Relaxed surfaces of Sr2P (R-3m)

Miller indices refer to the conventional cell with roughly a = 4.5 Å, c = 22.4 Å. A slab's termination, or an adsorbate's site, needn't be the most stable one. Unless it was free, the lattice is the bulk crystal's, which may come from another functional.

A (0001) slab (2 P and 4 Sr atoms, net moment 0.6 μB), relaxed in r2SCAN:
6
Lattice="4.4864 0 0 -2.2432 3.8853 0 0 0 25.6449" pbc="T T F"
Sr 0 0 7.686
P 0 2.59 9.128
Sr 2.243 1.295 10.799
Sr 0 2.59 14.846
P 2.243 1.295 16.517
Sr 0 0 17.958

A (1 0 -1 10) slab (6 P and 12 Sr atoms, net moment 0.3 μB), relaxed in r2SCAN:
18
Lattice="4.4864 0 0 0 14.7947 0 0 0 26.2465" pbc="T T F"
Sr 0 7.472 7.748
P 2.243 5.72 8.535
Sr 0 3.982 9.403
Sr 2.243 11.04 9.477
P 0 9.231 10.167
Sr 2.243 7.339 11.077
Sr 0 14.66 11.51
P 2.243 12.709 11.949
Sr 0 10.772 12.79
Sr 2.243 3.001 13.456
P 0 1.065 14.298
Sr 2.243 13.908 14.737
Sr 0 6.434 15.169
P 2.243 4.543 16.079
Sr 0 2.734 16.77
Sr 2.243 9.791 16.844
P 0 8.053 17.711
Sr 2.243 6.302 18.499

A (10-17) slab (5 P and 10 Sr atoms), relaxed in r2SCAN:
15
Lattice="4.4864 0 0 -2.2432 11.5473 0 0 0 25.8497" pbc="T T F"
Sr 0 9.717 7.704
P 2.243 7.846 8.118
Sr 0 5.98 8.639
Sr 0 1.449 10.102
P 0 11.012 10.378
Sr 2.243 9.003 10.919
Sr 2.243 4.394 12.557
P 0 2.396 12.925
Sr 2.243 0.398 13.292
Sr 0 7.337 14.931
P 2.243 5.328 15.471
Sr 0 3.343 15.748
Sr 2.243 10.36 17.21
P 0 8.493 17.731
Sr 2.243 6.623 18.145

A (10-17) slab (5 P and 10 Sr atoms, net moment 0.9 μB), relaxed in r2SCAN:
15
Lattice="4.4864 0 0 -2.2432 11.5473 0 0 0 25.8497" pbc="T T F"
Sr 0 9.692 7.747
P 2.243 7.814 8.14
Sr 0 5.931 8.612
Sr 0 1.388 10.125
P 0 10.943 10.45
Sr 2.243 8.944 10.943
Sr 2.243 4.384 12.516
P 0 2.396 12.925
Sr 2.243 0.408 13.333
Sr 0 7.395 14.906
P 2.243 5.397 15.4
Sr 0 3.405 15.725
Sr 2.243 10.409 17.238
P 0 8.526 17.71
Sr 2.243 6.648 18.103
